Relaxed structures from a DFT study of these cases:
- a 2-atom Au cluster on bare wurtzite ZnO(10-10)
- a single Au adatom on bare wurtzite ZnO(10-10)
- a 3-atom Au cluster on bare wurtzite ZnO(10-10)
- a 4-atom Au cluster on bare wurtzite ZnO(10-10)
- a 5-atom Au cluster on bare wurtzite ZnO(10-10)
- a 6-atom Au cluster on bare wurtzite ZnO(10-10)

They can include metastable forms and reference structures, such as a clean host or a free molecule. Learned potentials proposed many of the starting structures, and made any amorphous part.

A slab (Au4O64Zn64), relaxed in rev-vdW-DF2 with the first 64 atoms held:
132
Lattice="12.9027 0 0 0 10.3924 0 0 0 27.8" pbc="T T F"
O 1.607 1.972 2
O 4.833 1.972 2
O 8.059 1.972 2
O 11.284 1.972 2
O 1.607 7.168 2
O 4.833 7.168 2
O 8.059 7.168 2
O 11.284 7.168 2
Zn 1.607 0.163 2.344
Zn 4.833 0.163 2.344
Zn 8.059 0.163 2.344
Zn 11.284 0.163 2.344
Zn 1.607 5.359 2.344
Zn 4.833 5.359 2.344
Zn 8.059 5.359 2.344
Zn 11.284 5.359 2.344
Zn 3.22 2.578 2.815
Zn 6.446 2.578 2.815
Zn 9.671 2.578 2.815
Zn 12.897 2.578 2.815
Zn 3.22 7.774 2.815
Zn 6.446 7.774 2.815
Zn 9.671 7.774 2.815
Zn 12.897 7.774 2.815
O 3.22 4.541 2.964
O 6.446 4.541 2.964
O 9.671 4.541 2.964
O 12.897 4.541 2.964
O 3.22 9.737 2.964
O 6.446 9.737 2.964
O 9.671 9.737 2.964
O 12.897 9.737 2.964
O 3.22 1.941 4.765
O 6.446 1.941 4.765
O 9.671 1.941 4.765
O 12.897 1.941 4.765
O 3.22 7.137 4.765
O 6.446 7.137 4.765
O 9.671 7.137 4.765
O 12.897 7.137 4.765
Zn 3.22 5.179 4.878
Zn 6.446 5.179 4.878
Zn 9.671 5.179 4.878
Zn 12.897 5.179 4.878
Zn 3.22 10.376 4.878
Zn 6.446 10.376 4.878
Zn 9.671 10.376 4.878
Zn 12.897 10.376 4.878
Zn 1.607 2.556 5.675
Zn 4.833 2.556 5.675
Zn 8.059 2.556 5.675
Zn 11.284 2.556 5.675
Zn 1.607 7.752 5.675
Zn 4.833 7.752 5.675
Zn 8.059 7.752 5.675
Zn 11.284 7.752 5.675
O 1.607 4.53 5.758
O 4.833 4.53 5.758
O 8.059 4.53 5.758
O 11.284 4.53 5.758
O 1.607 9.726 5.758
O 4.833 9.726 5.758
O 8.059 9.726 5.758
O 11.284 9.726 5.758
O 1.593 1.95 7.596
O 4.833 1.935 7.591
O 8.073 1.95 7.596
O 11.284 1.945 7.587
O 1.595 7.132 7.593
O 4.833 7.135 7.593
O 8.07 7.132 7.593
O 11.284 7.128 7.571
Zn 1.636 10.355 7.646
Zn 8.03 10.355 7.646
Zn 11.284 10.354 7.645
Zn 1.603 5.148 7.676
Zn 4.833 5.146 7.676
Zn 8.063 5.148 7.676
Zn 11.284 5.152 7.66
Zn 4.833 10.338 7.677
Zn 3.216 2.565 8.517
Zn 6.45 2.565 8.517
Zn 9.693 2.586 8.54
Zn 12.876 2.586 8.54
Zn 9.698 7.738 8.549
Zn 12.87 7.738 8.55
Zn 3.21 7.761 8.517
Zn 6.456 7.761 8.517
O 0.007 9.72 8.541
O 9.659 9.72 8.54
O 3.216 4.539 8.626
O 6.45 4.539 8.626
O 9.684 4.559 8.644
O 12.884 4.559 8.644
O 3.221 9.738 8.632
O 6.445 9.738 8.632
O 9.671 1.938 10.446
O 12.897 1.939 10.447
Zn 0.118 10.359 10.416
Zn 9.548 10.359 10.416
O 3.21 1.927 10.455
O 6.456 1.927 10.455
O 3.21 7.131 10.454
O 6.455 7.131 10.454
O 9.741 7.14 10.462
O 12.827 7.14 10.463
Zn 9.705 5.15 10.598
Zn 12.863 5.15 10.598
Zn 3.212 5.155 10.601
Zn 6.454 5.155 10.602
Zn 3.22 10.339 10.616
Zn 6.445 10.339 10.616
Zn 4.833 2.733 11.116
Zn 1.599 2.752 11.132
Zn 8.067 2.752 11.132
Zn 1.563 7.884 11.137
Zn 4.833 7.928 11.126
Zn 8.102 7.884 11.138
O 11.285 9.794 11.167
O 1.595 9.724 11.449
O 8.071 9.724 11.448
Zn 11.284 2.422 11.484
O 11.284 4.359 11.539
O 1.585 4.579 11.464
O 4.833 4.558 11.45
O 8.08 4.579 11.464
O 4.833 9.752 11.477
Zn 11.284 7.855 11.563
Au 11.282 0.237 13.067
Au 11.281 5.877 13.125
Au 11.275 8.157 14.309
Au 11.275 0.192 15.6

A slab (Au5O64Zn64, net moment 1 μB), relaxed in r2SCAN+rVV10 with the first 64 atoms held:
133
Lattice="12.9027 0 0 0 10.3924 0 0 0 27.8" pbc="T T F"
O 1.607 1.972 2
O 4.833 1.972 2
O 8.059 1.972 2
O 11.284 1.972 2
O 1.607 7.168 2
O 4.833 7.168 2
O 8.059 7.168 2
O 11.284 7.168 2
Zn 1.607 0.163 2.344
Zn 4.833 0.163 2.344
Zn 8.059 0.163 2.344
Zn 11.284 0.163 2.344
Zn 1.607 5.359 2.344
Zn 4.833 5.359 2.344
Zn 8.059 5.359 2.344
Zn 11.284 5.359 2.344
Zn 3.22 2.578 2.815
Zn 6.446 2.578 2.815
Zn 9.671 2.578 2.815
Zn 12.897 2.578 2.815
Zn 3.22 7.774 2.815
Zn 6.446 7.774 2.815
Zn 9.671 7.774 2.815
Zn 12.897 7.774 2.815
O 3.22 4.541 2.964
O 6.446 4.541 2.964
O 9.671 4.541 2.964
O 12.897 4.541 2.964
O 3.22 9.737 2.964
O 6.446 9.737 2.964
O 9.671 9.737 2.964
O 12.897 9.737 2.964
O 3.22 1.941 4.765
O 6.446 1.941 4.765
O 9.671 1.941 4.765
O 12.897 1.941 4.765
O 3.22 7.137 4.765
O 6.446 7.137 4.765
O 9.671 7.137 4.765
O 12.897 7.137 4.765
Zn 3.22 5.179 4.878
Zn 6.446 5.179 4.878
Zn 9.671 5.179 4.878
Zn 12.897 5.179 4.878
Zn 3.22 10.376 4.878
Zn 6.446 10.376 4.878
Zn 9.671 10.376 4.878
Zn 12.897 10.376 4.878
Zn 1.607 2.556 5.675
Zn 4.833 2.556 5.675
Zn 8.059 2.556 5.675
Zn 11.284 2.556 5.675
Zn 1.607 7.752 5.675
Zn 4.833 7.752 5.675
Zn 8.059 7.752 5.675
Zn 11.284 7.752 5.675
O 1.607 4.53 5.758
O 4.833 4.53 5.758
O 8.059 4.53 5.758
O 11.284 4.53 5.758
O 1.607 9.726 5.758
O 4.833 9.726 5.758
O 8.059 9.726 5.758
O 11.284 9.726 5.758
O 4.844 1.936 7.55
O 1.599 7.125 7.545
O 4.826 7.127 7.545
O 1.608 1.943 7.574
O 8.062 1.94 7.554
O 11.265 1.942 7.578
Zn 1.6 5.16 7.635
Zn 4.81 5.161 7.632
Zn 8.065 5.168 7.637
Zn 11.299 5.161 7.646
O 8.052 7.143 7.583
O 11.307 7.139 7.582
Zn 1.585 10.36 7.629
Zn 4.848 10.362 7.615
Zn 8.08 10.365 7.614
Zn 11.281 10.355 7.636
Zn 6.449 2.637 8.426
Zn 3.21 7.794 8.438
Zn 3.245 2.547 8.476
Zn 9.645 2.592 8.485
Zn 12.891 2.572 8.457
O 3.203 4.506 8.538
O 6.437 4.59 8.545
Zn 6.408 7.711 8.5
Zn 0.035 7.771 8.508
Zn 9.681 7.762 8.454
O 6.471 9.681 8.483
O 12.884 9.737 8.547
O 3.224 9.757 8.491
O 0.004 4.535 8.581
O 9.678 4.553 8.551
O 9.664 9.73 8.566
O 6.444 1.933 10.249
O 3.22 7.116 10.251
Zn 6.462 10.373 10.299
O 3.267 1.913 10.388
O 9.628 1.949 10.396
O 12.882 1.915 10.377
Zn 3.245 5.157 10.423
O 0.061 7.142 10.411
O 6.377 7.137 10.449
O 9.673 7.133 10.389
Zn 3.18 10.322 10.408
Zn 6.415 5.131 10.509
Zn 9.656 5.136 10.504
Zn 12.897 5.184 10.505
Zn 12.898 10.316 10.499
Zn 9.739 10.388 10.458
Zn 1.627 2.627 11.011
Zn 11.266 2.746 10.985
Zn 8.032 7.838 11.014
Zn 11.326 7.909 10.998
O 4.871 9.711 11.132
Zn 4.887 2.624 11.217
Zn 7.987 2.673 11.235
O 4.802 4.5 11.312
O 8.041 4.538 11.306
O 11.289 4.561 11.319
Zn 1.697 7.849 11.345
Zn 4.721 7.792 11.284
O 1.613 9.729 11.273
O 8.098 9.708 11.33
O 11.279 9.728 11.338
O 1.602 4.466 11.369
Au 7.387 0.646 12.811
Au 2.255 5.932 12.914
Au 4.74 0.006 13.349
Au 3.481 8.099 13.527
Au 5.87 2.513 13.647

A slab (Au5O64Zn64, net moment 1 μB), relaxed in r2SCAN+rVV10 with the first 64 atoms held:
133
Lattice="12.9027 0 0 0 10.3924 0 0 0 27.8" pbc="T T F"
O 1.607 1.972 2
O 4.833 1.972 2
O 8.059 1.972 2
O 11.284 1.972 2
O 1.607 7.168 2
O 4.833 7.168 2
O 8.059 7.168 2
O 11.284 7.168 2
Zn 1.607 0.163 2.344
Zn 4.833 0.163 2.344
Zn 8.059 0.163 2.344
Zn 11.284 0.163 2.344
Zn 1.607 5.359 2.344
Zn 4.833 5.359 2.344
Zn 8.059 5.359 2.344
Zn 11.284 5.359 2.344
Zn 3.22 2.578 2.815
Zn 6.446 2.578 2.815
Zn 9.671 2.578 2.815
Zn 12.897 2.578 2.815
Zn 3.22 7.774 2.815
Zn 6.446 7.774 2.815
Zn 9.671 7.774 2.815
Zn 12.897 7.774 2.815
O 3.22 4.541 2.964
O 6.446 4.541 2.964
O 9.671 4.541 2.964
O 12.897 4.541 2.964
O 3.22 9.737 2.964
O 6.446 9.737 2.964
O 9.671 9.737 2.964
O 12.897 9.737 2.964
O 3.22 1.941 4.765
O 6.446 1.941 4.765
O 9.671 1.941 4.765
O 12.897 1.941 4.765
O 3.22 7.137 4.765
O 6.446 7.137 4.765
O 9.671 7.137 4.765
O 12.897 7.137 4.765
Zn 3.22 5.179 4.878
Zn 6.446 5.179 4.878
Zn 9.671 5.179 4.878
Zn 12.897 5.179 4.878
Zn 3.22 10.376 4.878
Zn 6.446 10.376 4.878
Zn 9.671 10.376 4.878
Zn 12.897 10.376 4.878
Zn 1.607 2.556 5.675
Zn 4.833 2.556 5.675
Zn 8.059 2.556 5.675
Zn 11.284 2.556 5.675
Zn 1.607 7.752 5.675
Zn 4.833 7.752 5.675
Zn 8.059 7.752 5.675
Zn 11.284 7.752 5.675
O 1.607 4.53 5.758
O 4.833 4.53 5.758
O 8.059 4.53 5.758
O 11.284 4.53 5.758
O 1.607 9.726 5.758
O 4.833 9.726 5.758
O 8.059 9.726 5.758
O 11.284 9.726 5.758
O 4.833 1.937 7.548
O 1.611 1.935 7.56
O 8.054 1.935 7.56
O 11.284 1.945 7.588
Zn 11.284 5.14 7.643
Zn 1.587 5.152 7.632
Zn 4.833 5.155 7.629
Zn 8.079 5.151 7.633
O 1.594 7.133 7.559
O 4.833 7.137 7.561
O 8.071 7.133 7.559
O 11.284 7.125 7.557
Zn 1.599 10.365 7.632
Zn 4.833 10.373 7.627
Zn 8.067 10.365 7.632
Zn 11.284 10.369 7.643
Zn 3.212 7.762 8.426
Zn 6.454 7.762 8.426
Zn 9.681 7.77 8.446
Zn 12.887 7.77 8.446
Zn 0.019 2.571 8.499
Zn 3.228 2.591 8.473
Zn 6.438 2.591 8.474
Zn 9.646 2.571 8.5
O 3.212 4.554 8.508
O 6.454 4.553 8.508
O 9.675 4.534 8.552
O 12.893 4.534 8.551
O 3.22 9.724 8.551
O 6.445 9.723 8.551
O 9.668 9.733 8.574
O 12.901 9.733 8.574
O 3.259 1.966 10.327
O 6.406 1.965 10.328
O 3.198 7.111 10.338
O 6.468 7.11 10.338
Zn 3.198 0.02 10.413
Zn 6.468 0.019 10.414
O 0.043 1.954 10.406
O 9.621 1.955 10.407
Zn 3.191 5.1 10.441
Zn 6.473 5.1 10.441
O 9.694 7.096 10.353
O 12.874 7.097 10.353
Zn 9.691 0.004 10.494
Zn 12.877 0.004 10.494
Zn 9.674 5.102 10.504
Zn 12.894 5.103 10.503
Zn 11.284 2.704 11.008
Zn 1.582 7.849 10.987
Zn 4.833 7.788 10.977
Zn 8.084 7.848 10.987
Zn 11.284 7.938 10.986
Zn 1.675 2.674 11.337
Zn 4.832 2.731 11.282
Zn 7.989 2.673 11.339
O 1.609 4.549 11.319
O 8.055 4.548 11.319
O 11.284 4.527 11.333
O 4.832 4.622 11.252
O 4.833 9.649 11.283
O 1.605 9.685 11.335
O 8.061 9.684 11.334
O 11.284 9.748 11.336
Au 4.833 0.637 12.957
Au 1.997 0.796 13.013
Au 7.671 0.792 13.014
Au 3.479 2.837 13.721
Au 6.191 2.834 13.722

A slab (Au5O64Zn64, net moment 1 μB), relaxed in r2SCAN+rVV10 with the first 64 atoms held:
133
Lattice="12.9027 0 0 0 10.3924 0 0 0 27.8" pbc="T T F"
O 1.607 1.972 2
O 4.833 1.972 2
O 8.059 1.972 2
O 11.284 1.972 2
O 1.607 7.168 2
O 4.833 7.168 2
O 8.059 7.168 2
O 11.284 7.168 2
Zn 1.607 0.163 2.344
Zn 4.833 0.163 2.344
Zn 8.059 0.163 2.344
Zn 11.284 0.163 2.344
Zn 1.607 5.359 2.344
Zn 4.833 5.359 2.344
Zn 8.059 5.359 2.344
Zn 11.284 5.359 2.344
Zn 3.22 2.578 2.815
Zn 6.446 2.578 2.815
Zn 9.671 2.578 2.815
Zn 12.897 2.578 2.815
Zn 3.22 7.774 2.815
Zn 6.446 7.774 2.815
Zn 9.671 7.774 2.815
Zn 12.897 7.774 2.815
O 3.22 4.541 2.964
O 6.446 4.541 2.964
O 9.671 4.541 2.964
O 12.897 4.541 2.964
O 3.22 9.737 2.964
O 6.446 9.737 2.964
O 9.671 9.737 2.964
O 12.897 9.737 2.964
O 3.22 1.941 4.765
O 6.446 1.941 4.765
O 9.671 1.941 4.765
O 12.897 1.941 4.765
O 3.22 7.137 4.765
O 6.446 7.137 4.765
O 9.671 7.137 4.765
O 12.897 7.137 4.765
Zn 3.22 5.179 4.878
Zn 6.446 5.179 4.878
Zn 9.671 5.179 4.878
Zn 12.897 5.179 4.878
Zn 3.22 10.376 4.878
Zn 6.446 10.376 4.878
Zn 9.671 10.376 4.878
Zn 12.897 10.376 4.878
Zn 1.607 2.556 5.675
Zn 4.833 2.556 5.675
Zn 8.059 2.556 5.675
Zn 11.284 2.556 5.675
Zn 1.607 7.752 5.675
Zn 4.833 7.752 5.675
Zn 8.059 7.752 5.675
Zn 11.284 7.752 5.675
O 1.607 4.53 5.758
O 4.833 4.53 5.758
O 8.059 4.53 5.758
O 11.284 4.53 5.758
O 1.607 9.726 5.758
O 4.833 9.726 5.758
O 8.059 9.726 5.758
O 11.284 9.726 5.758
O 8.058 1.938 7.549
O 1.607 1.946 7.588
O 4.838 1.936 7.561
O 11.279 1.936 7.561
Zn 1.607 5.142 7.643
Zn 4.813 5.151 7.633
Zn 8.058 5.156 7.63
Zn 11.304 5.152 7.633
O 1.607 7.126 7.558
O 4.82 7.134 7.559
O 8.058 7.138 7.562
O 11.297 7.134 7.559
Zn 1.607 10.369 7.643
Zn 4.825 10.366 7.632
Zn 8.059 10.373 7.627
Zn 11.292 10.366 7.632
Zn 0.004 7.771 8.447
Zn 3.21 7.771 8.447
Zn 6.437 7.761 8.428
Zn 9.68 7.761 8.428
Zn 3.245 2.572 8.499
Zn 6.454 2.594 8.475
Zn 9.663 2.594 8.475
Zn 12.872 2.573 8.499
O 6.438 4.556 8.511
O 9.679 4.556 8.511
O 3.216 4.535 8.553
O 12.901 4.535 8.553
O 3.223 9.735 8.574
O 6.446 9.723 8.551
O 9.671 9.723 8.551
O 12.893 9.735 8.575
O 6.484 1.967 10.331
O 9.633 1.967 10.33
O 6.424 7.111 10.342
O 9.693 7.112 10.342
Zn 6.424 0.022 10.413
Zn 9.693 0.022 10.412
O 3.267 1.956 10.405
O 12.85 1.957 10.405
Zn 6.419 5.1 10.446
Zn 9.698 5.1 10.446
O 0.016 7.101 10.354
O 3.198 7.1 10.354
Zn 0.017 0.006 10.495
Zn 3.198 0.005 10.494
Zn 3.218 5.106 10.504
Zn 12.899 5.106 10.503
Zn 1.607 2.711 11.008
Zn 8.058 7.793 10.978
Zn 1.607 7.936 10.989
Zn 4.809 7.85 10.99
Zn 11.308 7.85 10.991
Zn 4.899 2.673 11.337
Zn 8.059 2.727 11.286
Zn 11.218 2.674 11.337
O 1.607 4.533 11.335
O 4.835 4.549 11.322
O 11.282 4.549 11.322
O 8.059 4.618 11.26
O 1.607 9.748 11.339
O 4.83 9.688 11.334
O 8.059 9.654 11.282
O 11.287 9.688 11.335
Au 8.052 0.635 12.96
Au 5.217 0.792 13.013
Au 10.891 0.792 13.009
Au 6.7 2.826 13.74
Au 9.412 2.827 13.736

A slab (Au5O64Zn64, net moment 1 μB), relaxed in r2SCAN+rVV10 with the first 64 atoms held:
133
Lattice="12.9027 0 0 0 10.3924 0 0 0 27.8" pbc="T T F"
O 1.607 1.972 2
O 4.833 1.972 2
O 8.059 1.972 2
O 11.284 1.972 2
O 1.607 7.168 2
O 4.833 7.168 2
O 8.059 7.168 2
O 11.284 7.168 2
Zn 1.607 0.163 2.344
Zn 4.833 0.163 2.344
Zn 8.059 0.163 2.344
Zn 11.284 0.163 2.344
Zn 1.607 5.359 2.344
Zn 4.833 5.359 2.344
Zn 8.059 5.359 2.344
Zn 11.284 5.359 2.344
Zn 3.22 2.578 2.815
Zn 6.446 2.578 2.815
Zn 9.671 2.578 2.815
Zn 12.897 2.578 2.815
Zn 3.22 7.774 2.815
Zn 6.446 7.774 2.815
Zn 9.671 7.774 2.815
Zn 12.897 7.774 2.815
O 3.22 4.541 2.964
O 6.446 4.541 2.964
O 9.671 4.541 2.964
O 12.897 4.541 2.964
O 3.22 9.737 2.964
O 6.446 9.737 2.964
O 9.671 9.737 2.964
O 12.897 9.737 2.964
O 3.22 1.941 4.765
O 6.446 1.941 4.765
O 9.671 1.941 4.765
O 12.897 1.941 4.765
O 3.22 7.137 4.765
O 6.446 7.137 4.765
O 9.671 7.137 4.765
O 12.897 7.137 4.765
Zn 3.22 5.179 4.878
Zn 6.446 5.179 4.878
Zn 9.671 5.179 4.878
Zn 12.897 5.179 4.878
Zn 3.22 10.376 4.878
Zn 6.446 10.376 4.878
Zn 9.671 10.376 4.878
Zn 12.897 10.376 4.878
Zn 1.607 2.556 5.675
Zn 4.833 2.556 5.675
Zn 8.059 2.556 5.675
Zn 11.284 2.556 5.675
Zn 1.607 7.752 5.675
Zn 4.833 7.752 5.675
Zn 8.059 7.752 5.675
Zn 11.284 7.752 5.675
O 1.607 4.53 5.758
O 4.833 4.53 5.758
O 8.059 4.53 5.758
O 11.284 4.53 5.758
O 1.607 9.726 5.758
O 4.833 9.726 5.758
O 8.059 9.726 5.758
O 11.284 9.726 5.758
O 11.277 7.125 7.541
O 4.829 1.938 7.572
O 8.069 1.941 7.565
O 11.284 1.934 7.553
O 1.594 1.953 7.572
Zn 1.599 5.16 7.64
Zn 4.841 5.158 7.643
Zn 8.064 5.159 7.644
Zn 11.274 5.161 7.629
O 1.604 7.135 7.566
O 4.84 7.136 7.569
O 8.076 7.133 7.57
Zn 1.624 10.376 7.613
Zn 4.847 10.355 7.634
Zn 8.044 10.359 7.632
Zn 11.267 10.358 7.621
Zn 3.211 2.596 8.447
Zn 3.218 7.768 8.447
Zn 6.456 2.575 8.454
Zn 9.694 2.585 8.478
Zn 12.865 2.592 8.478
Zn 6.465 7.775 8.453
Zn 9.702 7.758 8.499
Zn 12.867 7.759 8.455
O 0.006 9.725 8.482
O 3.221 9.736 8.545
O 9.66 9.722 8.513
O 6.45 4.536 8.557
O 9.678 4.546 8.565
O 3.218 4.552 8.552
O 12.883 4.551 8.554
O 6.442 9.738 8.57
O 9.672 1.932 10.344
O 12.842 7.136 10.328
Zn 12.883 10.379 10.33
Zn 3.311 0.001 10.43
O 6.449 1.93 10.374
O 12.889 1.934 10.353
O 3.204 1.952 10.375
O 3.232 7.144 10.376
O 6.462 7.132 10.368
O 9.736 7.118 10.381
Zn 9.596 10.365 10.412
Zn 9.688 5.144 10.496
Zn 3.217 5.164 10.5
Zn 6.458 5.165 10.508
Zn 12.852 5.15 10.475
Zn 6.463 10.354 10.529
Zn 8.081 2.743 10.998
Zn 1.571 2.761 11.005
Zn 4.839 2.757 10.981
Zn 1.564 7.797 11.003
Zn 4.857 7.943 10.999
Zn 8.113 7.891 11
O 11.266 9.723 11.142
O 1.645 9.704 11.193
O 1.583 4.585 11.304
O 4.832 4.568 11.315
O 8.071 4.559 11.329
O 8.064 9.71 11.332
Zn 11.264 2.439 11.432
O 11.273 4.356 11.356
Zn 11.292 7.829 11.434
O 4.836 9.756 11.351
Au 11.452 5.844 12.931
Au 11.349 0.55 13.096
Au 1.048 9.896 13.171
Au 11.975 8.092 14.002
Au 12.709 10.297 15.38

A slab (Au5O64Zn64, net moment 1 μB), relaxed in PBEsol with the first 64 atoms held:
133
Lattice="12.9027 0 0 0 10.3924 0 0 0 27.8" pbc="T T F"
O 1.607 1.972 2
O 4.833 1.972 2
O 8.059 1.972 2
O 11.284 1.972 2
O 1.607 7.168 2
O 4.833 7.168 2
O 8.059 7.168 2
O 11.284 7.168 2
Zn 1.607 0.163 2.344
Zn 4.833 0.163 2.344
Zn 8.059 0.163 2.344
Zn 11.284 0.163 2.344
Zn 1.607 5.359 2.344
Zn 4.833 5.359 2.344
Zn 8.059 5.359 2.344
Zn 11.284 5.359 2.344
Zn 3.22 2.578 2.815
Zn 6.446 2.578 2.815
Zn 9.671 2.578 2.815
Zn 12.897 2.578 2.815
Zn 3.22 7.774 2.815
Zn 6.446 7.774 2.815
Zn 9.671 7.774 2.815
Zn 12.897 7.774 2.815
O 3.22 4.541 2.964
O 6.446 4.541 2.964
O 9.671 4.541 2.964
O 12.897 4.541 2.964
O 3.22 9.737 2.964
O 6.446 9.737 2.964
O 9.671 9.737 2.964
O 12.897 9.737 2.964
O 3.22 1.941 4.765
O 6.446 1.941 4.765
O 9.671 1.941 4.765
O 12.897 1.941 4.765
O 3.22 7.137 4.765
O 6.446 7.137 4.765
O 9.671 7.137 4.765
O 12.897 7.137 4.765
Zn 3.22 5.179 4.878
Zn 6.446 5.179 4.878
Zn 9.671 5.179 4.878
Zn 12.897 5.179 4.878
Zn 3.22 10.376 4.878
Zn 6.446 10.376 4.878
Zn 9.671 10.376 4.878
Zn 12.897 10.376 4.878
Zn 1.607 2.556 5.675
Zn 4.833 2.556 5.675
Zn 8.059 2.556 5.675
Zn 11.284 2.556 5.675
Zn 1.607 7.752 5.675
Zn 4.833 7.752 5.675
Zn 8.059 7.752 5.675
Zn 11.284 7.752 5.675
O 1.607 4.53 5.758
O 4.833 4.53 5.758
O 8.059 4.53 5.758
O 11.284 4.53 5.758
O 1.607 9.726 5.758
O 4.833 9.726 5.758
O 8.059 9.726 5.758
O 11.284 9.726 5.758
O 1.611 1.938 7.567
O 4.833 1.937 7.552
O 8.054 1.938 7.567
O 11.284 1.947 7.596
Zn 11.284 5.14 7.647
Zn 1.588 5.151 7.636
Zn 4.833 5.156 7.632
Zn 8.078 5.151 7.636
O 1.595 7.134 7.564
O 4.833 7.139 7.567
O 8.071 7.134 7.564
O 11.284 7.126 7.563
Zn 1.598 10.367 7.633
Zn 4.833 10.372 7.629
Zn 8.068 10.367 7.634
Zn 11.284 10.369 7.645
Zn 3.21 7.761 8.438
Zn 6.455 7.761 8.438
Zn 0.02 2.574 8.511
Zn 3.23 2.595 8.48
Zn 6.436 2.595 8.48
Zn 9.646 2.574 8.511
O 3.213 4.558 8.524
O 6.452 4.558 8.524
Zn 9.681 7.771 8.456
Zn 12.888 7.771 8.456
O 9.675 4.538 8.564
O 12.894 4.538 8.564
O 3.219 9.725 8.561
O 6.447 9.725 8.561
O 9.668 9.737 8.586
O 12.901 9.737 8.586
O 3.264 1.971 10.338
O 6.402 1.971 10.338
Zn 3.202 0.026 10.419
Zn 6.464 0.026 10.419
O 0.047 1.96 10.427
O 9.619 1.96 10.427
O 3.196 7.108 10.36
O 6.47 7.108 10.359
O 9.692 7.098 10.37
O 12.877 7.098 10.37
Zn 9.703 0.011 10.502
Zn 12.866 0.011 10.503
Zn 3.195 5.096 10.462
Zn 6.471 5.095 10.462
Zn 9.671 5.103 10.52
Zn 12.897 5.103 10.52
Zn 11.284 2.727 11
Zn 4.833 7.8 10.977
Zn 1.582 7.864 10.993
Zn 8.084 7.863 10.992
Zn 11.284 7.951 10.981
Zn 4.833 2.731 11.313
O 1.61 4.554 11.348
O 4.833 4.624 11.29
O 8.056 4.554 11.348
O 4.833 9.658 11.299
Zn 1.686 2.681 11.351
Zn 7.98 2.681 11.352
O 11.284 4.543 11.358
O 1.598 9.702 11.367
O 8.069 9.701 11.365
O 11.284 9.754 11.366
Au 4.836 0.635 12.978
Au 2.054 0.763 12.989
Au 7.617 0.762 12.989
Au 6.195 2.818 13.749
Au 3.476 2.817 13.752

A slab (Au5O64Zn64, net moment 1 μB), relaxed in rev-vdW-DF2 with the first 64 atoms held:
133
Lattice="12.9027 0 0 0 10.3924 0 0 0 27.8" pbc="T T F"
O 1.607 1.972 2
O 4.833 1.972 2
O 8.059 1.972 2
O 11.284 1.972 2
O 1.607 7.168 2
O 4.833 7.168 2
O 8.059 7.168 2
O 11.284 7.168 2
Zn 1.607 0.163 2.344
Zn 4.833 0.163 2.344
Zn 8.059 0.163 2.344
Zn 11.284 0.163 2.344
Zn 1.607 5.359 2.344
Zn 4.833 5.359 2.344
Zn 8.059 5.359 2.344
Zn 11.284 5.359 2.344
Zn 3.22 2.578 2.815
Zn 6.446 2.578 2.815
Zn 9.671 2.578 2.815
Zn 12.897 2.578 2.815
Zn 3.22 7.774 2.815
Zn 6.446 7.774 2.815
Zn 9.671 7.774 2.815
Zn 12.897 7.774 2.815
O 3.22 4.541 2.964
O 6.446 4.541 2.964
O 9.671 4.541 2.964
O 12.897 4.541 2.964
O 3.22 9.737 2.964
O 6.446 9.737 2.964
O 9.671 9.737 2.964
O 12.897 9.737 2.964
O 3.22 1.941 4.765
O 6.446 1.941 4.765
O 9.671 1.941 4.765
O 12.897 1.941 4.765
O 3.22 7.137 4.765
O 6.446 7.137 4.765
O 9.671 7.137 4.765
O 12.897 7.137 4.765
Zn 3.22 5.179 4.878
Zn 6.446 5.179 4.878
Zn 9.671 5.179 4.878
Zn 12.897 5.179 4.878
Zn 3.22 10.376 4.878
Zn 6.446 10.376 4.878
Zn 9.671 10.376 4.878
Zn 12.897 10.376 4.878
Zn 1.607 2.556 5.675
Zn 4.833 2.556 5.675
Zn 8.059 2.556 5.675
Zn 11.284 2.556 5.675
Zn 1.607 7.752 5.675
Zn 4.833 7.752 5.675
Zn 8.059 7.752 5.675
Zn 11.284 7.752 5.675
O 1.607 4.53 5.758
O 4.833 4.53 5.758
O 8.059 4.53 5.758
O 11.284 4.53 5.758
O 1.607 9.726 5.758
O 4.833 9.726 5.758
O 8.059 9.726 5.758
O 11.284 9.726 5.758
O 1.613 1.939 7.59
O 4.833 1.941 7.579
O 8.053 1.939 7.59
O 11.284 1.948 7.615
O 1.596 7.134 7.585
O 4.833 7.138 7.586
O 8.069 7.134 7.585
O 11.284 7.128 7.584
Zn 1.589 5.141 7.66
Zn 4.833 5.144 7.656
Zn 8.077 5.141 7.66
Zn 11.284 5.131 7.671
Zn 1.598 10.356 7.659
Zn 4.833 10.363 7.654
Zn 8.068 10.356 7.659
Zn 11.284 10.359 7.67
Zn 3.228 2.575 8.548
Zn 6.438 2.575 8.548
Zn 3.212 7.749 8.496
Zn 6.453 7.749 8.496
Zn 9.68 7.757 8.514
Zn 12.889 7.757 8.514
Zn 0.018 2.561 8.566
Zn 9.648 2.561 8.566
O 9.675 4.538 8.623
O 12.894 4.538 8.623
O 3.214 4.553 8.582
O 6.452 4.553 8.582
O 3.22 9.727 8.617
O 6.446 9.727 8.617
O 9.668 9.736 8.641
O 12.9 9.736 8.641
O 3.257 1.965 10.433
O 6.409 1.965 10.433
O 3.2 7.111 10.431
O 6.465 7.111 10.431
O 9.692 7.099 10.444
O 12.876 7.099 10.444
Zn 3.2 0.008 10.498
Zn 6.465 0.008 10.498
O 0.046 1.955 10.497
O 9.619 1.955 10.498
Zn 3.195 5.088 10.533
Zn 6.471 5.088 10.533
Zn 9.674 5.094 10.596
Zn 12.894 5.094 10.596
Zn 9.697 10.385 10.577
Zn 12.871 10.385 10.577
Zn 11.284 2.7 11.148
Zn 1.584 7.837 11.139
Zn 4.833 7.781 11.129
Zn 8.081 7.836 11.139
Zn 11.284 7.929 11.132
Zn 4.833 2.72 11.42
O 4.833 4.625 11.4
O 4.833 9.663 11.423
Zn 1.674 2.671 11.468
Zn 7.992 2.671 11.469
O 11.284 4.536 11.477
O 1.611 4.56 11.458
O 8.054 4.56 11.458
O 1.604 9.696 11.474
O 8.062 9.695 11.474
O 11.284 9.755 11.48
Au 4.834 0.628 13.144
Au 1.999 0.769 13.179
Au 7.669 0.767 13.178
Au 3.46 2.849 13.914
Au 6.21 2.848 13.914
